Relaxed structures from a DFT study of Hf(NEt2)4 adsorbed on amorphous SiO2 with 4.1 OH per nm²

They can include metastable forms and reference structures, such as a clean host or a free molecule. Learned potentials proposed many of the starting structures, and made any amorphous part.

A slab (C16H64HfN4O120Si58), relaxed in r2SCAN+rVV10 with the first 68 atoms held:
263
Lattice="16.9037 0 0 -0.0083 17.1644 0 0 0 35" pbc="T T F"
H 10.616 1.342 5
H 2.16 9.924 5
H 2.668 0.668 5.221
H 15.612 7.37 5.189
H 7.798 8.538 5.236
H 11.116 9.251 5.221
H 7.156 15.953 5.189
H 16.245 17.12 5.236
O 8.445 7.943 5.618
O 16.893 16.526 5.618
O 2.127 1.013 5.933
O 10.575 9.595 5.933
O 16.772 5.327 6.092
O 8.316 13.909 6.092
H 2.018 3.974 6.212
H 10.465 12.556 6.212
Si 10.798 1.415 6.449
Si 15.903 6.655 6.436
Si 2.342 9.997 6.449
Si 7.447 15.237 6.436
O 12.301 2.023 6.744
Si 9.534 8.569 6.654
O 3.845 10.605 6.744
Si 1.078 17.151 6.654
H 5.013 0.811 6.884
H 13.46 9.393 6.884
Si 1.007 4.649 7.027
Si 9.455 13.231 7.027
O 9.667 2.399 7.086
O 14.518 6.223 7.147
O 2.218 8.501 7.092
O 1.211 10.981 7.086
O 6.062 14.805 7.147
O 10.665 17.083 7.092
O 10.306 7.273 7.21
O 1.85 15.855 7.21
O 16.693 7.598 7.481
O 8.237 16.18 7.481
O 14.925 2.126 7.704
O 6.469 10.708 7.704
O 0.374 0.865 7.784
O 1.732 5.891 7.81
O 8.822 9.447 7.784
O 10.179 14.474 7.81
O 10.386 4.781 7.875
O 1.93 13.363 7.875
Si 13.327 1.973 8
O 0.263 3.551 7.951
Si 1.32 7.47 7.968
Si 4.871 10.555 8
O 8.71 12.133 7.951
Si 9.767 16.052 7.968
Si 16.445 2.143 8.301
Si 9.608 3.451 8.312
Si 10.825 6.255 8.346
Si 7.989 10.725 8.301
Si 1.152 12.034 8.312
Si 2.369 14.837 8.346
O 13.062 0.506 8.647
O 4.606 9.089 8.647
O 8.096 3.811 8.835
O 16.543 12.393 8.835
O 12.956 3.131 9.101
O 4.5 11.713 9.101
O 10.351 2.717 9.562
O 1.894 11.3 9.562
O 10.039 6.651 9.685
O 1.583 15.233 9.685
Si 5.178 0.862 8.33
Si 13.621 9.445 8.326
O 6.318 1.981 8.455
O 14.761 10.561 8.458
O 12.414 6.211 8.661
Si 14.004 6.524 8.668
O 3.959 14.796 8.659
Si 5.55 15.102 8.67
O 14.19 8.086 8.992
O 5.737 16.667 8.99
O 12.258 9.804 9.131
O 3.833 1.237 9.159
O 1.254 7.869 9.537
O 9.694 16.466 9.531
Si 7.003 2.891 9.566
Si 15.449 11.476 9.566
O 14.894 5.767 9.808
O 6.441 14.347 9.81
O 16.491 1.983 9.903
O 8.038 10.556 9.901
Si 13.189 0.093 10.216
Si 4.742 8.683 10.214
O 14.274 12.356 10.248
O 5.815 3.752 10.266
O 2.109 2.53 10.549
O 6.159 7.989 10.483
O 10.554 11.104 10.549
O 14.598 16.575 10.506
O 7.907 1.991 10.579
Si 11.718 9.985 10.65
O 16.356 10.569 10.573
Si 3.263 1.397 10.668
Si 13.169 3 10.705
O 3.531 7.756 10.717
Si 4.718 11.588 10.707
O 11.964 16.337 10.705
O 0.151 4.378 10.782
O 8.603 12.95 10.78
Si 9.469 2.353 10.911
Si 0.562 2.8 10.914
Si 1.008 10.945 10.91
Si 9.008 11.373 10.921
O 14.648 3.509 11.042
Si 15.515 4.869 11.01
Si 1.962 8.101 10.965
O 6.202 12.084 11.035
Si 7.067 13.447 11.012
Si 10.395 16.667 10.969
O 13.105 1.445 11.107
Si 10.061 7.353 11.136
O 4.651 10.03 11.104
Si 1.587 15.933 11.14
O 11.184 8.542 11.219
O 2.714 17.121 11.218
O 8.628 8.026 11.372
O 0.162 16.632 11.36
O 10.186 1.04 11.499
O 1.733 9.629 11.491
O 12.915 10.585 11.597
O 4.433 2.005 11.653
Si 5.183 3.454 11.732
O 12.182 3.774 11.73
Si 13.63 12.062 11.713
O 3.742 12.37 11.734
O 9.387 3.669 11.846
Si 7.09 7.868 11.796
Si 15.536 16.446 11.813
O 0.931 12.246 11.856
O 9.842 15.728 12.147
O 1.428 7.173 12.174
O 4.139 4.552 12.336
O 10.231 6.197 12.27
O 6.785 6.373 12.343
O 12.602 13.155 12.29
O 1.73 14.777 12.271
O 0.376 2.239 12.409
O 8.81 10.792 12.406
O 15.261 14.959 12.367
O 15.398 5.447 12.519
O 6.951 14.016 12.521
O 6.484 3.634 12.704
O 14.937 12.207 12.688
O 15.265 0.498 12.882
Si 9.689 4.815 12.944
O 6.798 9.076 12.853
Si 1.21 13.396 12.963
Si 6.84 5.101 13.346
H 12.932 1.551 13.408
Si 12.204 3.667 13.38
Si 3.76 12.282 13.387
Si 15.26 13.672 13.364
Si 16.174 1.737 13.469
H 4.575 10.199 13.508
Si 7.707 10.299 13.479
H 12.373 7.762 13.626
Si 1.925 7.249 13.731
H 11.965 10.248 13.71
O 11.937 15.287 13.679
Si 10.363 15.709 13.71
O 15.275 3.029 13.824
Si 4.107 5.242 13.825
O 3.47 6.711 13.766
O 6.814 11.592 13.834
Si 12.484 13.756 13.847
O 12.295 2.118 13.861
O 10.813 4.253 13.944
Si 14.94 4.632 13.875
O 8.364 5.047 13.863
O 3.847 10.723 13.865
O 2.361 12.847 13.94
Si 6.512 13.207 13.886
O 16.792 13.6 13.888
O 13.326 4.652 13.967
O 4.897 13.242 13.982
H 2.395 9.433 14.124
H 10.711 0.724 14.177
H 13.769 8.644 14.227
O 5.632 5.336 14.413
O 1.802 8.709 14.379
O 14.05 13.894 14.408
O 10.144 17.139 14.422
C 12.735 8.378 14.45
O 9.573 14.565 14.548
O 1.04 6.221 14.636
H 10.791 9.308 14.598
C 11.846 9.598 14.579
H 10.213 13.797 14.727
O 0.114 1.227 14.756
H 3.152 3.426 14.811
O 3.132 4.386 14.82
O 8.429 9.659 14.764
O 11.541 12.883 14.757
H 1.547 5.439 14.912
H 14.016 10.931 15.042
H 8.055 14.254 15.039
H 16.367 5.822 15.058
O 15.512 5.362 15.177
O 7.146 13.889 15.181
H 16.575 0.681 15.407
H 12.72 7.765 15.352
H 11.76 11.404 15.491
H 10.728 6.583 15.63
H 8.626 10.114 15.613
N 12.104 10.447 15.794
H 9.562 7.863 15.873
C 13.56 10.687 16.008
H 8.366 5.821 16.226
C 10.114 7.073 16.398
H 14.025 9.76 16.356
H 10.279 12.513 16.587
H 13.399 12.757 16.573
H 12.163 5.258 16.732
C 9.12 6.067 16.971
H 13.447 6.431 17.014
C 13.775 11.823 16.986
H 7.842 12.008 16.981
H 7.875 8.481 17.108
H 14.838 11.94 17.198
H 9.611 5.135 17.255
H 6.867 9.896 17.305
N 10.967 7.699 17.418
C 12.662 5.851 17.501
Hf 10.898 9.69 17.54
N 8.928 10.263 17.46
C 9.823 12.573 17.578
C 7.763 9.394 17.695
C 8.603 11.678 17.701
H 9.543 13.618 17.72
H 8.62 6.472 17.854
H 13.258 11.633 17.929
H 13.143 5.155 18.191
C 11.686 6.743 18.26
H 10.585 12.346 18.335
H 8.157 11.795 18.699
H 10.965 6.117 18.801
H 13.551 9.445 18.791
H 12.227 7.306 19.022
C 7.562 9.032 19.16
H 6.669 8.416 19.284
N 11.653 10.091 19.363
H 8.42 8.467 19.532
C 13.018 9.703 19.717
H 7.441 9.92 19.784
H 13.792 11.729 19.955
H 9.859 10.845 20.088
H 13.017 8.785 20.32
C 10.844 10.574 20.48
C 13.811 10.768 20.47
H 14.85 10.453 20.569
H 11.272 11.498 20.892
H 10.261 8.617 21.198
H 13.414 10.917 21.475
C 10.666 9.55 21.595
H 11.611 9.323 22.092
H 9.978 9.931 22.352

A slab (C16H64HfN4O120Si58), relaxed in r2SCAN+rVV10 with the first 68 atoms held:
263
Lattice="16.9037 0 0 -0.0083 17.1644 0 0 0 35" pbc="T T F"
H 10.616 1.342 5
H 2.16 9.924 5
H 2.668 0.668 5.221
H 15.612 7.37 5.189
H 7.798 8.538 5.236
H 11.116 9.251 5.221
H 7.156 15.953 5.189
H 16.245 17.12 5.236
O 8.445 7.943 5.618
O 16.893 16.526 5.618
O 2.127 1.013 5.933
O 10.575 9.595 5.933
O 16.772 5.327 6.092
O 8.316 13.909 6.092
H 2.018 3.974 6.212
H 10.465 12.556 6.212
Si 10.798 1.415 6.449
Si 15.903 6.655 6.436
Si 2.342 9.997 6.449
Si 7.447 15.237 6.436
O 12.301 2.023 6.744
Si 9.534 8.569 6.654
O 3.845 10.605 6.744
Si 1.078 17.151 6.654
H 5.013 0.811 6.884
H 13.46 9.393 6.884
Si 1.007 4.649 7.027
Si 9.455 13.231 7.027
O 9.667 2.399 7.086
O 14.518 6.223 7.147
O 2.218 8.501 7.092
O 1.211 10.981 7.086
O 6.062 14.805 7.147
O 10.665 17.083 7.092
O 10.306 7.273 7.21
O 1.85 15.855 7.21
O 16.693 7.598 7.481
O 8.237 16.18 7.481
O 14.925 2.126 7.704
O 6.469 10.708 7.704
O 0.374 0.865 7.784
O 1.732 5.891 7.81
O 8.822 9.447 7.784
O 10.179 14.474 7.81
O 10.386 4.781 7.875
O 1.93 13.363 7.875
Si 13.327 1.973 8
O 0.263 3.551 7.951
Si 1.32 7.47 7.968
Si 4.871 10.555 8
O 8.71 12.133 7.951
Si 9.767 16.052 7.968
Si 16.445 2.143 8.301
Si 9.608 3.451 8.312
Si 10.825 6.255 8.346
Si 7.989 10.725 8.301
Si 1.152 12.034 8.312
Si 2.369 14.837 8.346
O 13.062 0.506 8.647
O 4.606 9.089 8.647
O 8.096 3.811 8.835
O 16.543 12.393 8.835
O 12.956 3.131 9.101
O 4.5 11.713 9.101
O 10.351 2.717 9.562
O 1.894 11.3 9.562
O 10.039 6.651 9.685
O 1.583 15.233 9.685
Si 5.175 0.87 8.327
Si 13.626 9.447 8.331
O 6.31 1.993 8.448
O 14.775 10.556 8.455
O 12.414 6.212 8.66
Si 14.003 6.523 8.668
O 3.959 14.797 8.66
Si 5.55 15.109 8.668
O 14.194 8.085 8.991
O 5.731 16.675 8.988
O 3.829 1.251 9.15
O 12.281 9.814 9.16
O 1.257 7.874 9.537
O 9.7 16.458 9.534
Si 7.004 2.89 9.564
Si 15.451 11.473 9.569
O 14.888 5.765 9.811
O 6.45 14.361 9.803
O 16.493 1.986 9.904
O 8.045 10.556 9.901
Si 13.196 0.089 10.212
Si 4.749 8.684 10.216
O 5.825 3.755 10.275
O 14.266 12.33 10.263
O 2.11 2.546 10.543
O 6.162 7.983 10.494
O 14.615 16.585 10.486
O 7.905 1.972 10.563
O 16.361 10.572 10.581
O 10.562 11.105 10.559
Si 3.263 1.412 10.66
Si 13.168 2.993 10.703
O 3.533 7.761 10.72
Si 11.723 9.983 10.676
Si 4.725 11.588 10.707
O 11.975 16.332 10.705
O 0.144 4.383 10.791
O 8.61 12.956 10.777
Si 9.463 2.345 10.904
Si 0.562 2.807 10.914
Si 1.013 10.95 10.913
Si 9.014 11.378 10.917
O 14.645 3.506 11.048
Si 15.506 4.87 11.017
Si 1.964 8.106 10.964
O 6.209 12.093 11.009
Si 7.073 13.455 11.002
Si 10.405 16.663 10.97
O 13.112 1.438 11.104
Si 10.065 7.34 11.145
O 4.667 10.031 11.104
Si 1.602 15.941 11.135
O 11.18 8.535 11.222
O 2.717 17.136 11.206
O 8.629 8.01 11.386
O 0.171 16.622 11.373
O 10.187 1.036 11.496
O 1.737 9.634 11.497
O 4.433 2.01 11.649
O 12.903 10.582 11.647
Si 5.187 3.455 11.737
O 12.171 3.753 11.724
Si 13.636 12.05 11.74
O 3.753 12.364 11.745
O 9.357 3.665 11.829
Si 7.092 7.845 11.807
Si 15.538 16.45 11.803
O 0.938 12.257 11.855
O 1.424 7.177 12.169
O 9.865 15.724 12.156
O 4.14 4.554 12.335
O 10.232 6.172 12.272
O 6.782 6.352 12.348
O 12.623 13.159 12.317
O 1.783 14.784 12.258
O 15.232 14.964 12.342
O 0.384 2.234 12.406
O 8.807 10.797 12.402
O 15.38 5.445 12.527
O 6.945 14.021 12.51
O 6.479 3.622 12.721
O 14.958 12.216 12.696
O 15.266 0.5 12.875
Si 9.679 4.791 12.943
O 6.802 9.044 12.88
Si 1.234 13.416 12.948
H 13.331 8.447 13.172
H 12.942 1.51 13.373
Si 12.195 3.62 13.371
Si 6.84 5.088 13.364
Si 3.765 12.284 13.399
Si 15.279 13.69 13.351
Si 16.183 1.732 13.466
Si 7.69 10.298 13.455
H 4.596 10.214 13.598
Si 1.915 7.238 13.727
O 11.97 15.298 13.689
Si 10.393 15.713 13.717
O 12.307 2.067 13.839
O 15.296 3.027 13.834
Si 4.103 5.239 13.827
O 3.46 6.706 13.769
H 12.388 7.105 13.817
O 6.764 11.579 13.763
O 10.793 4.18 13.923
Si 14.925 4.621 13.879
O 8.365 5.035 13.876
O 3.835 10.729 13.89
O 2.361 12.85 13.941
Si 6.508 13.199 13.868
O 16.816 13.669 13.855
Si 12.527 13.773 13.866
O 13.312 4.604 13.967
O 4.894 13.257 13.991
C 12.871 8.044 14.077
H 10.934 9.027 14.138
H 2.372 9.422 14.135
H 10.742 0.724 14.187
O 5.624 5.33 14.421
O 1.783 8.694 14.389
O 14.093 13.91 14.426
O 10.17 17.142 14.428
H 12.277 10.077 14.494
H 16.685 11.092 14.46
O 1.022 6.209 14.624
O 9.611 14.563 14.56
O 0.122 1.206 14.748
C 11.894 9.063 14.672
H 3.154 3.422 14.82
O 3.119 4.381 14.813
H 13.664 7.818 14.792
O 8.399 9.717 14.789
O 11.608 12.903 14.805
H 10.256 13.808 14.755
H 1.526 5.426 14.901
H 14.403 10.459 14.995
H 8.081 14.218 15.019
H 16.335 5.825 15.066
H 10.917 6.37 15.066
H 15.473 9.078 15.123
O 15.48 5.365 15.183
H 9.043 10.277 15.232
O 7.18 13.839 15.163
H 16.59 0.629 15.376
C 16.424 10.954 15.508
C 15.217 10.035 15.596
H 16.224 11.935 15.946
H 9.662 8.23 16.048
H 0.394 10.526 16
C 10.929 6.509 16.143
N 11.643 8.928 16.112
H 9.748 11.901 16.161
H 12.079 12.237 16.159
H 11.913 6.198 16.501
C 10.62 7.955 16.504
H 10.173 5.843 16.566
H 0.12 8.175 16.593
H 14.202 12.671 16.87
N 14.718 9.82 16.958
C 9.768 11.807 17.249
N 12.24 12.045 17.203
H 15.685 7.271 17.307
H 13.11 13.961 17.351
C 16.422 8.056 17.496
Hf 12.771 9.873 17.472
H 9.794 10.745 17.512
H 10.886 13.619 17.498
H 10.481 8.039 17.589
H 8.844 12.233 17.639
C 13.393 12.922 17.555
C 10.969 12.564 17.782
C 15.745 9.362 17.895
H 13.406 7.57 17.997
H 16.506 10.143 18.023
H 0.184 7.718 18.292
H 12.065 6.922 18.92
H 15.271 9.25 18.875
H 11.013 12.517 18.87
C 12.928 7.602 18.997
C 13.851 12.761 18.991
H 14.131 11.724 19.21
H 14.737 13.372 19.168
N 12.469 8.969 19.259
H 14.292 6.071 19.668
H 13.088 13.071 19.706
H 10.323 10.576 19.876
C 13.914 7.034 20.013
H 14.763 7.701 20.166
C 11.756 9.089 20.512
H 11.006 8.283 20.583
H 11.795 11.244 20.613
C 11.068 10.43 20.661
H 13.429 6.875 20.977
H 12.44 8.941 21.36
H 10.557 10.497 21.622

A slab (C16H64HfN4O120Si58), relaxed in r2SCAN+rVV10 with the first 68 atoms held:
263
Lattice="16.9037 0 0 -0.0083 17.1644 0 0 0 35" pbc="T T F"
H 10.616 1.342 5
H 2.16 9.924 5
H 2.668 0.668 5.221
H 15.612 7.37 5.189
H 7.798 8.538 5.236
H 11.116 9.251 5.221
H 7.156 15.953 5.189
H 16.245 17.12 5.236
O 8.445 7.943 5.618
O 16.893 16.526 5.618
O 2.127 1.013 5.933
O 10.575 9.595 5.933
O 16.772 5.327 6.092
O 8.316 13.909 6.092
H 2.018 3.974 6.212
H 10.465 12.556 6.212
Si 10.798 1.415 6.449
Si 15.903 6.655 6.436
Si 2.342 9.997 6.449
Si 7.447 15.237 6.436
O 12.301 2.023 6.744
Si 9.534 8.569 6.654
O 3.845 10.605 6.744
Si 1.078 17.151 6.654
H 5.013 0.811 6.884
H 13.46 9.393 6.884
Si 1.007 4.649 7.027
Si 9.455 13.231 7.027
O 9.667 2.399 7.086
O 14.518 6.223 7.147
O 2.218 8.501 7.092
O 1.211 10.981 7.086
O 6.062 14.805 7.147
O 10.665 17.083 7.092
O 10.306 7.273 7.21
O 1.85 15.855 7.21
O 16.693 7.598 7.481
O 8.237 16.18 7.481
O 14.925 2.126 7.704
O 6.469 10.708 7.704
O 0.374 0.865 7.784
O 1.732 5.891 7.81
O 8.822 9.447 7.784
O 10.179 14.474 7.81
O 10.386 4.781 7.875
O 1.93 13.363 7.875
Si 13.327 1.973 8
O 0.263 3.551 7.951
Si 1.32 7.47 7.968
Si 4.871 10.555 8
O 8.71 12.133 7.951
Si 9.767 16.052 7.968
Si 16.445 2.143 8.301
Si 9.608 3.451 8.312
Si 10.825 6.255 8.346
Si 7.989 10.725 8.301
Si 1.152 12.034 8.312
Si 2.369 14.837 8.346
O 13.062 0.506 8.647
O 4.606 9.089 8.647
O 8.096 3.811 8.835
O 16.543 12.393 8.835
O 12.956 3.131 9.101
O 4.5 11.713 9.101
O 10.351 2.717 9.562
O 1.894 11.3 9.562
O 10.039 6.651 9.685
O 1.583 15.233 9.685
Si 5.177 0.867 8.329
Si 13.632 9.447 8.324
O 14.783 10.552 8.449
O 6.316 1.986 8.452
O 12.414 6.21 8.661
Si 14.002 6.523 8.668
O 3.959 14.797 8.659
Si 5.549 15.106 8.668
O 14.188 8.085 8.994
O 5.733 16.671 8.989
O 12.278 9.828 9.129
O 3.834 1.248 9.157
O 1.256 7.87 9.538
O 9.699 16.46 9.533
Si 7.004 2.892 9.567
Si 15.451 11.473 9.566
O 14.89 5.765 9.809
O 6.444 14.354 9.803
O 16.496 1.984 9.903
O 8.046 10.56 9.903
Si 13.194 0.092 10.214
Si 4.746 8.691 10.22
O 14.264 12.335 10.249
O 5.82 3.757 10.269
O 2.113 2.545 10.545
O 6.166 8.014 10.522
O 10.565 11.124 10.525
O 14.609 16.583 10.499
O 7.907 1.985 10.575
Si 11.72 9.998 10.641
O 16.358 10.57 10.579
Si 3.265 1.409 10.666
Si 13.17 2.997 10.704
O 3.534 7.76 10.717
Si 4.719 11.593 10.708
O 11.974 16.333 10.704
O 0.148 4.381 10.788
O 8.605 12.961 10.778
Si 9.468 2.347 10.909
Si 0.565 2.804 10.913
Si 1.01 10.949 10.911
Si 9.021 11.388 10.909
O 14.65 3.504 11.043
Si 15.511 4.868 11.012
Si 1.965 8.105 10.965
O 6.205 12.091 11.021
Si 7.066 13.455 11.007
Si 10.404 16.66 10.97
O 13.105 1.443 11.106
Si 10.058 7.353 11.132
O 4.649 10.038 11.107
Si 1.596 15.937 11.138
O 11.172 8.549 11.179
O 2.711 17.135 11.211
O 8.631 8.03 11.392
O 0.162 16.612 11.377
O 10.186 1.033 11.498
O 1.734 9.632 11.495
O 12.903 10.582 11.617
O 4.435 2.014 11.654
Si 5.189 3.462 11.736
O 12.184 3.77 11.731
Si 13.632 12.053 11.725
O 3.744 12.372 11.739
O 9.381 3.659 11.849
Si 7.097 7.886 11.836
Si 15.531 16.444 11.817
O 0.932 12.253 11.854
O 9.867 15.714 12.149
O 1.431 7.178 12.175
O 4.142 4.558 12.341
O 10.228 6.183 12.253
O 12.613 13.147 12.313
O 1.769 14.78 12.263
O 0.385 2.233 12.405
O 6.782 6.394 12.381
O 8.852 10.804 12.4
O 15.22 14.965 12.373
O 15.386 5.446 12.521
O 6.94 14.029 12.511
O 6.489 3.647 12.708
O 14.953 12.21 12.682
H 13.509 8.387 12.839
O 15.266 0.501 12.883
Si 9.687 4.808 12.944
O 6.842 9.089 12.914
Si 1.223 13.409 12.952
H 12.402 7.108 13.344
H 12.913 1.526 13.38
Si 12.201 3.647 13.38
Si 6.842 5.107 13.367
Si 3.76 12.282 13.393
Si 15.262 13.674 13.365
Si 16.186 1.731 13.469
H 11.236 9.303 13.548
Si 7.756 10.337 13.489
H 4.616 10.222 13.594
Si 1.927 7.25 13.732
C 12.953 7.983 13.686
O 11.954 15.257 13.709
Si 10.381 15.682 13.713
O 12.289 2.094 13.849
O 15.303 3.03 13.834
Si 4.106 5.242 13.833
O 3.47 6.713 13.774
O 6.811 11.604 13.793
O 10.813 4.241 13.938
Si 14.94 4.624 13.878
O 8.371 5.049 13.874
O 3.845 10.726 13.878
O 2.356 12.841 13.94
Si 6.507 13.218 13.878
O 16.803 13.648 13.862
Si 12.502 13.725 13.879
O 13.329 4.617 13.982
O 4.892 13.248 13.983
H 2.397 9.433 14.137
H 10.711 0.697 14.191
C 12.015 9.031 14.274
O 5.627 5.327 14.429
H 13.669 7.651 14.441
O 1.799 8.709 14.386
H 12.56 9.977 14.44
O 14.07 13.864 14.438
O 10.152 17.107 14.433
H 9.874 7.62 14.515
H 16.729 11.07 14.525
O 9.58 14.53 14.531
O 1.036 6.225 14.635
H 14.524 10.093 14.601
H 10.213 13.765 14.728
O 0.126 1.209 14.752
H 3.151 3.43 14.831
O 3.119 4.389 14.82
O 8.488 9.845 14.843
O 11.564 12.841 14.78
H 1.541 5.443 14.914
H 9.449 9.817 14.922
H 16.364 5.829 15.048
H 15.721 8.878 14.999
H 8.047 14.255 15.037
O 15.506 5.375 15.174
H 11.089 6.568 15.217
O 7.131 13.912 15.169
H 16.607 0.605 15.363
C 10.503 7.477 15.405
C 15.237 9.792 15.37
N 11.388 8.632 15.539
C 16.286 10.885 15.502
H 15.84 11.816 15.862
H 9.219 12.162 16.043
H 11.643 11.887 16.072
H 0.194 10.605 16.174
H 8.991 6.388 16.473
C 9.607 7.277 16.613
N 14.505 9.51 16.608
H 8.943 8.133 16.746
H 0.209 8.305 16.68
H 13.713 6.957 16.915
Hf 12.523 9.405 17.018
H 13.444 12.728 16.956
H 12.18 6.085 17.055
H 15.87 7.134 17.127
N 11.769 11.502 17.062
C 9.42 12.419 17.081
H 9.784 13.447 17.115
C 16.387 8.039 17.449
H 10.194 7.149 17.525
C 13.098 6.342 17.582
H 10.021 10.43 17.604
H 8.473 12.374 17.619
H 13.664 5.424 17.741
C 15.405 9.174 17.726
C 10.413 11.454 17.695
C 12.656 12.526 17.683
H 12.087 13.454 17.802
H 15.969 10.069 18.023
H 0.038 7.809 18.361
H 14.79 8.91 18.593
N 12.237 8.369 18.736
H 10.533 11.651 18.763
C 12.808 7.034 18.907
H 13.867 11.183 18.875
C 13.248 12.076 19.003
H 13.893 12.857 19.408
H 12.102 6.419 19.484
H 13.732 7.077 19.502
H 11.078 9.807 19.704
H 12.484 11.863 19.753
C 11.545 8.843 19.925
H 10.718 8.156 20.167
H 13.283 9.66 20.934
C 12.441 8.999 21.151
H 12.84 8.039 21.478
H 11.876 9.423 21.984
